Relaxed structures from a DFT study of gaseous SnMe(OMe); name: methoxo(methyl)tin

They can include metastable forms and fragments. An ion may have rearranged or come apart. Learned potentials proposed many of the starting structures.

The neutral form of SnMe(OMe) (2 C, 6 H, 1 O and 1 Sn atoms, singlet), relaxed in ωB97X-D3(BJ):
10
pbc="F F F"
Sn -0.793 -0.35 -1.105
C -2.176 -0.093 0.541
H -2.074 0.921 0.937
H -1.906 -0.787 1.342
H -3.215 -0.264 0.253
C 2.074 0.113 -0.415
O 0.747 0.094 0.058
H 2.51 1.109 -0.274
H 2.684 -0.605 0.145
H 2.15 -0.14 -1.483

The cation of SnMe(OMe) (2 C, 6 H, 1 O and 1 Sn atoms, charge +1, doublet), relaxed in ωB97X-D3(BJ):
10
pbc="F F F"
Sn 0.436 -0.463 1.158
C 1.262 -2.058 -0.126
H 2.345 -1.972 -0.053
H 0.86 -1.788 -1.103
H 0.886 -3.001 0.267
C -1.196 1.918 -0.019
O -0.432 0.703 -0.059
H -0.734 2.624 -0.709
H -1.214 2.345 0.986
H -2.212 1.693 -0.343

The anion of SnMe(OMe) (2 C, 6 H, 1 O and 1 Sn atoms, charge -1, doublet), relaxed in ωB97X-D3(BJ):
10
pbc="F F F"
Sn -1.197 -0.263 1.573
C 0.233 -1.605 0.49
H 1.229 -1.16 0.387
H -0.142 -1.851 -0.509
H 0.332 -2.537 1.06
C -0.066 1.484 -0.612
O -1.229 1.192 0.082
H -0.225 2.346 -1.283
H 0.284 0.646 -1.241
H 0.78 1.748 0.053
